Relaxed structures from a DFT study of interstitial H in amorphous In-Ga-Zn oxide (In:Ga:Zn = 1:2:1)

They can include metastable forms and reference structures, such as a clean host or a free molecule. Learned potentials proposed many of the starting structures, and made any amorphous part.

A periodic cell (Ga36HIn18O99Zn18, charge +1), relaxed in r2SCAN:
172
Lattice="12.8322 0 0 0 12.8322 0 0 0 12.8322" pbc="T T T"
Ga 2.23 12.154 0.019
Zn 7.527 1.479 0.084
Zn 2.089 2.324 0.093
O 6.607 7.976 0.207
H 0.065 5.368 0.329
O 11.805 8.983 0.322
O 9.442 7.048 0.397
O 8.718 10.135 0.422
O 12.317 6.096 0.628
O 10.603 12.408 0.602
O 4.521 0.171 0.737
O 5.83 10.371 0.704
O 7.701 12.514 0.757
Ga 10.086 2.74 0.899
O 4.136 8.172 0.914
O 6.328 2.726 0.985
O 4.293 5.316 1.04
O 1.414 3.769 1.114
O 1.484 7.673 1.218
O 2.904 10.771 1.188
In 12.45 0.1 1.388
O 1.647 0.687 1.382
Ga 7.331 9.385 1.379
O 11.729 2.155 1.465
O 7.27 5.526 1.538
Ga 4.596 11.376 1.627
Ga 9.204 11.692 1.623
Zn 5.021 1.63 1.995
In 5.548 6.836 1.974
Ga 2.312 9.2 1.988
Ga 11.85 9.433 2.094
Ga 7.277 3.8 2.166
Zn 3.113 4.252 2.203
Zn 8.844 6.554 2.231
Ga 0.028 3.375 2.265
O 8.945 2.964 2.351
O 7.355 8.038 2.716
O 10.601 10.693 2.673
In 0.33 6.571 2.809
O 0.686 9.783 2.844
O 3.623 2.542 2.874
O 7.627 10.609 2.916
O 8.794 0.183 3.005
O 11.474 7.86 3.008
O 12.117 4.796 3.128
Zn 2.146 1.31 3.16
O 2.07 5.382 3.449
O 4.838 11.112 3.438
O 3.23 8.709 3.529
O 12.396 12.778 3.466
O 5.925 0.813 3.684
Ga 7.256 12.276 3.735
O 6.504 3.749 3.817
O 4.868 6.206 3.841
Ga 9.25 1.719 3.888
O 0.64 2.496 3.858
O 9.517 6.037 3.929
Ga 7.61 9.199 4.189
Ga 11.275 11.481 4.233
Zn 3.035 6.876 4.371
O 10.72 2.603 4.541
Zn 10.701 4.584 4.545
Ga 10.387 7.574 4.468
Ga 4.401 9.557 4.644
Ga 12.07 1.331 4.698
O 2.382 0.309 4.784
Zn 0.649 9.303 4.796
Ga 5.892 5.155 4.915
O 0.908 7.334 4.931
In 4.338 12.601 4.881
In 1.314 4.183 5.027
O 9.176 8.876 4.99
O 10.397 0.044 5.085
Ga 6.217 2.22 5.072
O 8.033 1.879 5.291
O 6.132 9.096 5.276
O 11.861 10.275 5.45
O 7.467 11.726 5.466
O 12.455 4.936 5.979
O 3.863 7.997 6.004
O 4.19 10.807 6.006
O 5.648 3.736 6.127
O 6.654 6.386 6.082
O 11.118 7.471 6.135
O 5.106 1.102 6.245
O 2.78 5.358 6.327
Ga 1.742 0.934 6.429
O 12.73 0.953 6.372
O 2.145 2.757 6.432
O 9.511 4.435 6.501
Ga 12.755 6.738 6.528
O 1.393 9.792 6.601
In 9.198 12.232 6.608
Zn 9.003 2.645 6.813
Ga 5.591 7.74 6.764
Zn 9.78 8.838 6.893
Zn 6.721 10.595 6.878
Zn 8.255 5.802 7.055
Ga 2.848 7.024 7.242
Ga 2.824 10.69 7.222
Ga 2.932 3.972 7.53
Zn 11.191 4.461 7.454
O 2.483 12.481 7.533
O 8.675 10.43 7.599
In 12.521 10.415 7.575
O 9.335 1.084 7.87
Ga 5.993 3.647 7.936
O 1.179 7.096 7.942
Ga 5.26 0.638 8.043
O 8.748 7.43 8.036
O 11.011 11.824 7.963
O 6.267 8.954 8.06
O 4.419 6.858 8.234
In 11.678 0.892 8.341
O 6.093 11.856 8.271
O 6.58 1.947 8.364
O 7.206 4.859 8.501
O 11.715 6.014 8.477
O 11.128 9.115 8.476
O 11.635 2.989 8.576
O 4.327 3.695 8.64
O 3.383 9.955 8.83
O 0.907 1.37 8.952
O 1.846 4.309 9.091
Ga 7.571 8.289 9.244
Zn 5.226 10.443 9.248
Ga 0.506 3.044 9.428
In 10.389 7.318 9.435
In 9.841 10.635 9.373
O 4.099 0.757 9.463
O 0.629 11.21 9.476
In 8.023 1.149 9.629
In 2.169 12.717 9.688
In 0.467 5.948 9.826
O 8.93 3.011 9.858
Ga 4.811 6.951 10.002
Ga 8.009 4.553 10.112
O 6.597 7.188 10.333
Zn 3.486 4.003 10.366
O 8.987 8.883 10.37
O 11.275 0.978 10.511
Ga 2.619 9.654 10.517
O 8.799 12.207 10.552
O 9.255 5.863 10.663
In 10.761 3.017 10.821
O 12.655 3.996 10.843
O 6.079 10.076 10.928
O 3.919 8.347 11.045
O 4.187 5.646 11.1
O 11.653 7.072 11.141
Ga 12.783 10.732 11.167
O 10.949 10.846 11.16
O 3.019 11.301 11.247
O 6.581 0.756 11.255
O 0.986 9.17 11.261
In 4.516 1.01 11.498
O 1.428 6.54 11.532
O 6.966 4.584 11.623
O 2.342 0.867 11.673
Ga 10.294 12.774 11.665
In 7.181 11.51 11.894
O 3.904 2.98 11.956
In 7.693 6.476 12.137
Zn 10.073 9.193 12.242
O 9.405 1.71 12.339
Ga 5.197 9.029 12.311
Ga 10.698 5.97 12.369
Ga 0.239 7.762 12.414
Zn 5.336 4.174 12.576
O 10.361 4.181 12.604
O 0.429 11.727 12.637
In 3.109 6.649 12.684

A periodic cell (Ga36HIn18O99Zn18, charge +1), relaxed in HSE06:
172
Lattice="12.8322 0 0 0 12.8322 0 0 0 12.8322" pbc="T T T"
Ga 2.222 12.151 0.015
Zn 7.531 1.469 0.077
Zn 2.111 2.313 0.109
O 6.652 7.988 0.192
H 0.082 5.376 0.337
O 11.804 8.983 0.337
O 9.44 7.011 0.409
O 8.733 10.132 0.449
O 12.335 6.099 0.635
O 10.612 12.415 0.597
O 4.525 0.151 0.731
O 5.828 10.357 0.711
O 7.714 12.499 0.739
Ga 10.095 2.748 0.896
O 4.183 8.122 0.878
O 6.34 2.715 0.991
O 4.28 5.309 1.024
O 1.412 3.762 1.113
O 1.482 7.697 1.231
O 2.895 10.755 1.178
In 12.448 0.113 1.386
O 1.639 0.676 1.381
Ga 7.333 9.389 1.383
O 11.732 2.164 1.469
O 7.251 5.511 1.557
Ga 4.586 11.357 1.621
Ga 9.214 11.694 1.612
Zn 5.035 1.607 1.993
In 5.548 6.816 1.958
Ga 2.26 9.23 2.02
Ga 11.836 9.431 2.106
Ga 7.275 3.787 2.176
Zn 3.107 4.255 2.201
Zn 8.817 6.545 2.237
O 8.947 2.958 2.343
Ga 0.034 3.38 2.267
O 7.339 8.034 2.71
O 10.6 10.701 2.677
O 3.622 2.53 2.83
In 0.335 6.574 2.818
O 0.66 9.812 2.867
O 7.606 10.598 2.936
O 8.794 0.176 2.997
O 11.49 7.865 3.029
O 12.13 4.803 3.125
Zn 2.144 1.319 3.156
O 4.802 11.114 3.436
O 2.064 5.377 3.459
O 3.241 8.706 3.503
O 12.383 12.791 3.459
O 5.931 0.79 3.696
O 6.501 3.731 3.822
O 4.879 6.181 3.823
Ga 7.274 12.267 3.752
Ga 9.253 1.712 3.876
O 0.639 2.507 3.863
O 9.533 6.036 3.922
Ga 7.597 9.178 4.187
Ga 11.274 11.492 4.231
Zn 3.054 6.876 4.35
O 10.718 2.598 4.528
Zn 10.708 4.58 4.535
Ga 10.389 7.567 4.474
Ga 4.39 9.563 4.633
Ga 12.071 1.337 4.697
O 2.398 0.326 4.782
Zn 0.615 9.31 4.82
Ga 5.89 5.139 4.913
O 0.913 7.347 4.918
In 4.338 12.592 4.887
In 1.315 4.184 5.033
O 9.156 8.843 4.995
O 10.392 0.048 5.084
Ga 6.224 2.202 5.075
O 8.041 1.88 5.276
O 6.117 9.099 5.27
O 11.839 10.299 5.465
O 7.492 11.736 5.481
O 12.472 4.949 5.981
O 3.859 7.981 5.989
O 4.145 10.803 5.989
O 5.667 3.719 6.127
O 6.64 6.375 6.081
O 11.142 7.482 6.131
O 5.113 1.085 6.246
O 2.781 5.344 6.332
Ga 1.737 0.933 6.417
O 12.727 0.958 6.37
O 2.129 2.757 6.436
O 9.521 4.436 6.516
Ga 12.778 6.748 6.509
O 1.364 9.815 6.62
In 9.217 12.239 6.615
Zn 9.018 2.64 6.789
Ga 5.587 7.744 6.751
Zn 9.788 8.833 6.895
Zn 6.751 10.596 6.887
Zn 8.241 5.791 7.063
Ga 2.855 7.01 7.232
Ga 2.805 10.7 7.229
Ga 2.912 3.965 7.537
Zn 11.204 4.487 7.46
O 2.468 12.49 7.534
O 8.699 10.444 7.6
In 12.506 10.426 7.592
O 9.325 1.086 7.87
Ga 5.986 3.626 7.936
O 1.187 7.08 7.928
Ga 5.258 0.621 8.047
O 8.766 7.419 8.04
O 6.286 8.945 8.047
O 11.015 11.841 7.981
O 4.419 6.881 8.228
O 6.072 11.837 8.259
In 11.683 0.899 8.352
O 6.566 1.931 8.383
O 7.202 4.829 8.504
O 11.72 6.021 8.511
O 11.125 9.125 8.486
O 11.633 2.988 8.563
O 4.318 3.687 8.626
O 3.37 9.964 8.831
O 0.89 1.368 8.981
O 1.838 4.304 9.096
Ga 7.584 8.276 9.23
Zn 5.224 10.424 9.246
Ga 0.493 3.049 9.423
In 10.397 7.323 9.447
In 9.843 10.641 9.375
O 4.099 0.731 9.468
O 0.624 11.226 9.476
In 8.027 1.156 9.628
In 2.164 12.724 9.69
In 0.467 5.944 9.842
O 8.918 3.009 9.895
Ga 4.809 6.968 9.994
Ga 8.003 4.557 10.118
O 6.593 7.204 10.325
Zn 3.508 4.008 10.36
O 8.99 8.891 10.355
O 11.259 0.997 10.511
Ga 2.617 9.658 10.521
O 8.798 12.217 10.552
O 9.242 5.872 10.651
In 10.758 3.026 10.817
O 12.641 4.003 10.827
O 6.074 10.098 10.938
O 3.931 8.367 11.032
O 4.166 5.667 11.077
O 11.648 7.074 11.157
Ga 12.787 10.748 11.163
O 10.952 10.858 11.152
O 2.992 11.305 11.243
O 6.577 0.749 11.25
O 0.979 9.18 11.257
In 4.515 0.999 11.493
O 1.427 6.558 11.538
O 6.957 4.619 11.623
O 2.354 0.863 11.678
Ga 10.286 12.791 11.666
O 3.927 2.967 11.938
In 7.176 11.52 11.886
In 7.71 6.493 12.119
Zn 10.087 9.232 12.238
Ga 5.225 9.013 12.306
O 9.409 1.714 12.352
Ga 10.715 5.971 12.391
Ga 0.242 7.778 12.419
Zn 5.345 4.16 12.59
O 10.379 4.179 12.595
O 0.421 11.738 12.636
In 3.116 6.65 12.671

A periodic cell (Ga36In18O99Zn18), relaxed in r2SCAN:
171
Lattice="12.8322 0 0 0 12.8322 0 0 0 12.8322" pbc="T T T"
Ga 2.245 12.148 0.015
Zn 7.538 1.491 0.053
Zn 2.122 2.306 0.071
O 6.779 7.992 0.147
O 11.846 9.083 0.303
O 9.502 7.065 0.407
O 8.764 10.157 0.439
O 10.615 12.471 0.597
O 4.542 0.152 0.717
O 5.865 10.348 0.66
O 7.717 12.525 0.728
O 12.415 6.3 0.754
O 4.308 8.074 0.841
Ga 10.105 2.762 0.914
O 6.344 2.713 0.987
O 4.32 5.264 1.048
O 1.534 3.697 1.163
O 1.603 7.761 1.223
O 2.928 10.763 1.177
In 12.473 0.129 1.381
O 1.683 0.663 1.392
O 11.768 2.187 1.429
Ga 7.373 9.374 1.367
O 7.326 5.505 1.527
Ga 4.633 11.345 1.593
Ga 9.223 11.72 1.6
Zn 5.037 1.609 1.979
In 5.603 6.788 1.952
Ga 2.241 9.295 2.053
Ga 11.827 9.466 2.087
Ga 0.068 3.418 2.213
Ga 7.308 3.779 2.163
Zn 8.869 6.572 2.231
Zn 3.171 4.228 2.254
O 8.97 2.944 2.373
In 0.311 6.566 2.721
O 7.373 8.019 2.713
O 10.586 10.729 2.675
O 0.643 9.867 2.879
O 7.601 10.584 2.919
O 8.77 0.175 2.992
O 3.696 2.519 2.952
O 12.13 4.779 3.139
O 11.493 7.926 3.058
Zn 2.163 1.342 3.156
O 2.068 5.393 3.428
O 4.84 11.109 3.418
O 3.242 8.728 3.503
O 12.364 12.815 3.459
O 5.93 0.791 3.676
Ga 7.251 12.249 3.738
O 0.647 2.513 3.839
O 6.517 3.753 3.805
O 4.858 6.199 3.817
Ga 9.263 1.673 3.924
O 9.547 6.052 3.927
Ga 7.599 9.181 4.19
Ga 11.263 11.514 4.235
Zn 3.013 6.899 4.331
Zn 10.707 4.588 4.54
Ga 10.393 7.595 4.486
O 10.709 2.611 4.571
Ga 4.399 9.558 4.638
Ga 12.094 1.378 4.682
O 2.353 0.306 4.774
Zn 0.572 9.284 4.819
In 4.311 12.601 4.847
Ga 5.87 5.146 4.897
O 0.908 7.338 4.931
Ga 6.198 2.21 5.041
In 1.282 4.217 5.004
O 9.153 8.866 5.016
O 10.349 0.067 5.073
O 8.012 1.879 5.293
O 6.119 9.091 5.277
O 11.826 10.314 5.47
O 7.472 11.705 5.469
O 12.427 4.952 5.976
O 3.849 7.988 5.989
O 4.155 10.812 5.985
O 5.591 3.717 6.086
O 6.633 6.378 6.063
O 5.086 1.084 6.224
O 11.129 7.503 6.151
O 2.745 5.348 6.327
Ga 1.716 0.932 6.42
O 12.703 0.94 6.359
O 2.09 2.758 6.417
O 9.481 4.446 6.517
Ga 12.755 6.746 6.544
O 1.36 9.788 6.61
In 9.201 12.208 6.616
Zn 8.988 2.65 6.808
Ga 5.571 7.724 6.765
Zn 9.765 8.818 6.927
Zn 6.728 10.571 6.881
Zn 8.22 5.807 7.067
Ga 2.828 7.019 7.226
Ga 2.8 10.685 7.213
Ga 2.86 3.963 7.535
Zn 11.166 4.486 7.459
O 2.445 12.474 7.524
O 8.668 10.42 7.622
In 12.505 10.406 7.611
O 9.316 1.078 7.854
Ga 5.924 3.61 7.893
O 1.172 7.1 7.947
Ga 5.24 0.61 8.018
O 8.729 7.431 8.045
O 10.994 11.822 7.977
O 6.257 8.936 8.055
O 4.4 6.843 8.219
In 11.648 0.901 8.338
O 6.546 1.929 8.345
O 6.086 11.838 8.257
O 11.609 2.995 8.55
O 7.113 4.842 8.452
O 11.717 6.021 8.487
O 11.117 9.099 8.512
O 4.269 3.653 8.619
O 3.365 9.968 8.828
O 0.883 1.367 8.95
O 1.805 4.298 9.11
Zn 5.214 10.423 9.238
Ga 7.552 8.278 9.271
O 4.083 0.716 9.442
Ga 0.456 3.035 9.437
In 9.836 10.616 9.398
In 10.368 7.278 9.483
O 0.603 11.204 9.5
In 8.005 1.136 9.601
In 2.14 12.702 9.683
O 8.883 3.007 9.826
In 0.429 5.942 9.893
Ga 4.79 6.928 9.993
Ga 7.928 4.541 10.051
O 6.571 7.167 10.336
Zn 3.459 3.995 10.359
O 8.986 8.862 10.396
O 11.247 1.032 10.497
O 9.168 5.83 10.541
Ga 2.629 9.641 10.537
O 8.805 12.218 10.544
In 10.688 3.08 10.836
O 12.606 3.983 10.847
O 6.149 10.05 10.876
O 3.96 8.361 11.012
O 4.18 5.623 11.097
O 6.582 0.744 11.235
O 11.648 7.022 11.183
Ga 12.773 10.699 11.209
O 10.945 10.878 11.168
O 3.032 11.302 11.245
O 1 9.168 11.283
In 4.517 0.979 11.469
O 1.489 6.595 11.503
O 6.963 4.559 11.615
Ga 10.315 12.786 11.645
O 2.34 0.857 11.661
O 3.926 2.95 11.926
In 7.199 11.5 11.88
In 7.798 6.422 12.115
O 9.412 1.765 12.335
Ga 5.309 8.952 12.257
Zn 10.074 9.125 12.275
Ga 0.279 7.735 12.487
Zn 5.338 4.16 12.556
Ga 10.918 5.984 12.632
O 0.44 11.743 12.64
O 10.33 4.245 12.655
In 3.121 6.623 12.718

A periodic cell (Ga36In18O99Zn18), relaxed in HSE06:
171
Lattice="12.8322 0 0 0 12.8322 0 0 0 12.8322" pbc="T T T"
Ga 2.23 12.142 0.009
Zn 7.546 1.484 0.053
Zn 2.137 2.295 0.083
O 6.792 8.009 0.136
O 11.843 9.084 0.314
O 9.488 7.04 0.417
O 8.77 10.151 0.462
O 10.621 12.471 0.589
O 4.556 0.147 0.716
O 5.857 10.344 0.677
O 7.732 12.513 0.713
O 12.415 6.315 0.761
O 4.326 8.047 0.821
Ga 10.111 2.771 0.919
O 6.357 2.709 0.994
O 4.3 5.268 1.034
O 1.523 3.687 1.162
O 1.604 7.771 1.218
O 2.922 10.762 1.17
In 12.467 0.136 1.38
O 1.67 0.651 1.39
O 11.766 2.187 1.44
Ga 7.364 9.382 1.371
O 7.297 5.498 1.552
Ga 4.622 11.343 1.594
Ga 9.233 11.719 1.59
Zn 5.054 1.597 1.986
In 5.589 6.774 1.951
Ga 2.23 9.302 2.058
Ga 11.828 9.465 2.095
Ga 0.069 3.415 2.219
Ga 7.305 3.773 2.178
Zn 3.157 4.231 2.247
Zn 8.835 6.568 2.237
O 8.968 2.94 2.37
In 0.31 6.563 2.719
O 7.348 8.021 2.707
O 10.594 10.735 2.673
O 3.689 2.513 2.914
O 0.642 9.878 2.88
O 7.586 10.577 2.938
O 8.774 0.168 2.985
O 12.128 4.782 3.124
O 11.511 7.933 3.072
Zn 2.162 1.345 3.15
O 2.055 5.386 3.436
O 4.811 11.117 3.419
O 3.26 8.725 3.482
O 12.355 12.824 3.453
O 5.938 0.775 3.693
O 0.647 2.52 3.847
O 6.514 3.735 3.816
O 4.861 6.171 3.808
Ga 7.269 12.243 3.753
Ga 9.268 1.665 3.915
O 9.56 6.056 3.918
Ga 7.59 9.164 4.188
Ga 11.26 11.521 4.232
Zn 3.023 6.899 4.316
Zn 10.712 4.584 4.525
Ga 10.399 7.592 4.486
O 10.711 2.603 4.562
Ga 4.394 9.564 4.629
Ga 12.098 1.38 4.683
O 2.375 0.323 4.774
Zn 0.561 9.303 4.822
Ga 5.866 5.13 4.902
O 0.921 7.356 4.899
In 4.316 12.594 4.861
In 1.295 4.21 5.011
O 9.14 8.838 5.016
O 10.345 0.065 5.072
Ga 6.211 2.193 5.052
O 8.025 1.878 5.283
O 6.11 9.094 5.273
O 11.815 10.33 5.472
O 7.492 11.717 5.482
O 12.452 4.968 5.968
O 3.848 7.975 5.978
O 4.119 10.806 5.972
O 5.615 3.699 6.094
O 6.619 6.366 6.066
O 11.157 7.508 6.141
O 5.098 1.068 6.233
O 2.752 5.333 6.332
Ga 1.716 0.928 6.411
O 12.707 0.938 6.356
O 2.079 2.756 6.429
O 9.501 4.447 6.524
Ga 12.792 6.762 6.495
O 1.338 9.816 6.618
In 9.214 12.218 6.623
Zn 9.017 2.647 6.783
Ga 5.567 7.726 6.754
Zn 9.775 8.813 6.923
Zn 6.754 10.571 6.887
Zn 8.212 5.791 7.07
Ga 2.834 7.006 7.219
Ga 2.786 10.692 7.22
Ga 2.849 3.959 7.544
Zn 11.192 4.512 7.457
O 2.443 12.483 7.528
O 8.691 10.434 7.617
In 12.492 10.413 7.618
O 9.31 1.081 7.857
Ga 5.925 3.591 7.901
O 1.173 7.09 7.914
Ga 5.241 0.593 8.029
O 8.749 7.417 8.04
O 6.276 8.925 8.044
O 10.999 11.835 7.987
O 4.398 6.864 8.218
O 6.061 11.815 8.244
In 11.654 0.903 8.345
O 6.536 1.913 8.373
O 11.618 2.988 8.523
O 7.123 4.81 8.458
O 11.715 6.014 8.537
O 11.113 9.109 8.513
O 4.266 3.651 8.611
O 3.352 9.968 8.828
O 0.868 1.355 8.979
O 1.798 4.291 9.113
Ga 7.569 8.255 9.248
Zn 5.211 10.401 9.236
Ga 0.448 3.033 9.421
In 9.835 10.619 9.394
O 4.086 0.692 9.454
In 10.376 7.284 9.49
O 0.602 11.21 9.495
In 8.018 1.15 9.608
In 2.141 12.703 9.686
O 8.883 3.011 9.869
In 0.415 5.923 9.919
Ga 4.784 6.949 9.99
Ga 7.93 4.548 10.065
O 6.562 7.189 10.327
Zn 3.479 4.006 10.355
O 8.984 8.871 10.374
O 11.229 1.039 10.494
O 9.147 5.858 10.538
Ga 2.619 9.641 10.535
O 8.801 12.225 10.543
In 10.692 3.072 10.849
O 12.597 3.967 10.834
O 6.123 10.086 10.899
O 3.962 8.379 11.009
O 4.161 5.646 11.082
O 6.582 0.747 11.235
O 11.636 7.024 11.198
Ga 12.775 10.711 11.199
O 10.945 10.883 11.156
O 2.999 11.3 11.239
O 0.987 9.173 11.276
In 4.52 0.979 11.47
O 1.48 6.603 11.503
O 6.954 4.598 11.619
Ga 10.31 12.786 11.643
O 2.356 0.851 11.668
O 3.943 2.945 11.913
In 7.19 11.516 11.874
In 7.794 6.451 12.102
Ga 5.315 8.958 12.259
Zn 10.08 9.151 12.276
O 9.421 1.769 12.35
Ga 0.274 7.744 12.491
Zn 5.343 4.154 12.572
Ga 10.916 5.991 12.648
O 0.426 11.756 12.633
O 10.355 4.243 12.653
In 3.119 6.63 12.704

A periodic cell (Ga36HIn18O99Zn18, charge +1), relaxed in r2SCAN:
172
Lattice="12.8322 0 0 0 12.8322 0 0 0 12.8322" pbc="T T T"
Ga 2.234 12.14 0.009
Zn 7.529 1.485 0.052
H 0.711 4.167 0.187
O 6.734 7.985 0.162
O 11.85 9.056 0.308
Zn 2.451 2.28 0.395
O 9.484 7.057 0.42
O 8.759 10.152 0.432
O 10.603 12.453 0.591
O 4.569 0.145 0.731
O 12.406 6.234 0.735
O 5.871 10.362 0.67
O 7.712 12.525 0.737
Ga 10.05 2.749 0.912
O 1.174 3.727 0.925
O 4.267 8.15 0.865
O 6.356 2.728 0.977
O 4.363 5.338 1.001
O 1.588 7.736 1.219
O 2.922 10.776 1.192
In 12.451 0.106 1.386
O 1.647 0.647 1.413
Ga 7.369 9.383 1.365
O 11.659 2.134 1.533
O 7.306 5.518 1.569
Ga 4.63 11.345 1.605
Ga 9.215 11.716 1.608
In 5.608 6.85 1.939
Zn 5.081 1.6 1.965
Ga 2.268 9.267 2.034
Ga 11.844 9.461 2.087
Ga 7.286 3.79 2.177
Zn 8.866 6.559 2.241
O 3.451 2.577 2.324
Ga 12.752 3.39 2.297
O 8.946 2.971 2.392
Zn 3.531 4.481 2.531
In 0.291 6.56 2.701
O 7.336 8.037 2.723
O 10.609 10.737 2.666
O 0.666 9.829 2.882
O 7.628 10.603 2.913
O 8.765 0.196 2.994
O 11.486 7.917 3.046
Zn 2.133 1.316 3.16
O 12.096 4.804 3.206
O 2.033 5.354 3.414
O 4.859 11.099 3.431
O 3.27 8.693 3.489
O 12.414 12.793 3.48
O 5.891 0.822 3.673
O 4.729 5.982 3.722
Ga 7.241 12.267 3.721
O 0.652 2.52 3.823
O 6.406 3.698 3.783
Ga 9.271 1.699 3.91
O 9.516 6.066 3.953
Ga 7.606 9.203 4.191
Ga 11.285 11.498 4.235
Zn 2.935 6.908 4.363
Ga 10.393 7.602 4.482
O 10.728 2.615 4.562
Zn 10.666 4.606 4.615
Ga 4.399 9.542 4.638
Ga 12.075 1.344 4.702
O 2.435 0.396 4.786
Zn 0.573 9.268 4.822
Ga 5.839 5.118 4.904
O 0.91 7.316 4.941
In 4.35 12.56 4.893
In 1.241 4.226 5.025
O 9.165 8.889 5.004
O 10.376 0.066 5.064
Ga 6.225 2.191 5.089
O 8.037 1.902 5.295
O 6.126 9.094 5.276
O 11.83 10.3 5.473
O 7.449 11.748 5.463
O 12.414 4.948 6.02
O 6.619 6.379 6.006
O 3.862 7.959 5.964
O 4.141 10.781 5.995
O 5.609 3.706 6.112
O 11.135 7.51 6.144
O 5.112 1.075 6.242
O 2.742 5.352 6.329
Ga 1.738 0.95 6.444
O 12.726 0.957 6.373
O 2.103 2.775 6.414
O 9.499 4.452 6.518
Ga 12.744 6.743 6.579
O 1.362 9.777 6.61
In 9.207 12.227 6.604
Zn 8.996 2.66 6.832
Ga 5.581 7.728 6.759
Zn 9.778 8.831 6.914
Zn 6.741 10.581 6.879
Zn 8.216 5.817 7.038
Ga 2.84 7.021 7.232
Ga 2.789 10.68 7.231
Ga 2.858 3.974 7.548
Zn 11.168 4.473 7.506
O 2.451 12.473 7.533
O 8.677 10.437 7.597
In 12.511 10.413 7.611
O 9.332 1.086 7.858
Ga 5.93 3.619 7.925
Ga 5.257 0.614 8.043
O 1.189 7.104 7.963
O 8.737 7.431 8.023
O 6.268 8.939 8.044
O 11.006 11.835 7.973
O 4.423 6.847 8.206
O 6.081 11.831 8.258
In 11.669 0.907 8.357
O 6.562 1.937 8.36
O 7.132 4.858 8.446
O 11.727 6.041 8.481
O 11.118 9.108 8.504
O 11.63 3.004 8.613
O 4.27 3.664 8.632
O 3.371 9.929 8.82
O 0.904 1.373 8.974
O 1.808 4.302 9.127
Ga 7.566 8.279 9.248
Zn 5.211 10.419 9.236
O 4.087 0.73 9.447
In 9.837 10.627 9.382
Ga 0.482 3.029 9.506
In 10.374 7.298 9.478
O 0.62 11.197 9.501
In 8.028 1.152 9.617
In 2.152 12.71 9.72
O 8.907 3.026 9.814
In 0.443 5.957 9.879
Ga 7.956 4.561 10.047
Ga 4.811 6.926 9.981
O 6.588 7.177 10.325
Zn 3.458 3.989 10.379
O 8.982 8.875 10.379
O 11.258 1.024 10.511
Ga 2.616 9.622 10.519
O 8.809 12.216 10.542
O 9.194 5.849 10.552
In 10.703 3.073 10.846
O 12.633 3.993 10.909
O 6.125 10.064 10.887
O 3.951 8.339 11.021
O 4.195 5.625 11.082
O 6.59 0.746 11.232
O 11.65 7.024 11.181
Ga 12.783 10.68 11.203
O 10.951 10.86 11.161
O 3.017 11.272 11.238
O 0.992 9.13 11.267
In 4.531 0.984 11.472
O 1.477 6.533 11.533
O 6.992 4.579 11.613
Ga 10.319 12.77 11.642
O 2.402 0.859 11.726
In 7.199 11.505 11.881
O 3.954 2.968 11.952
In 7.792 6.456 12.101
O 9.396 1.756 12.321
Ga 5.286 8.989 12.263
Zn 10.094 9.169 12.26
Zn 5.366 4.185 12.543
Ga 0.268 7.707 12.485
Ga 10.885 5.986 12.611
O 0.432 11.726 12.639
O 10.346 4.226 12.663
In 3.151 6.683 12.675
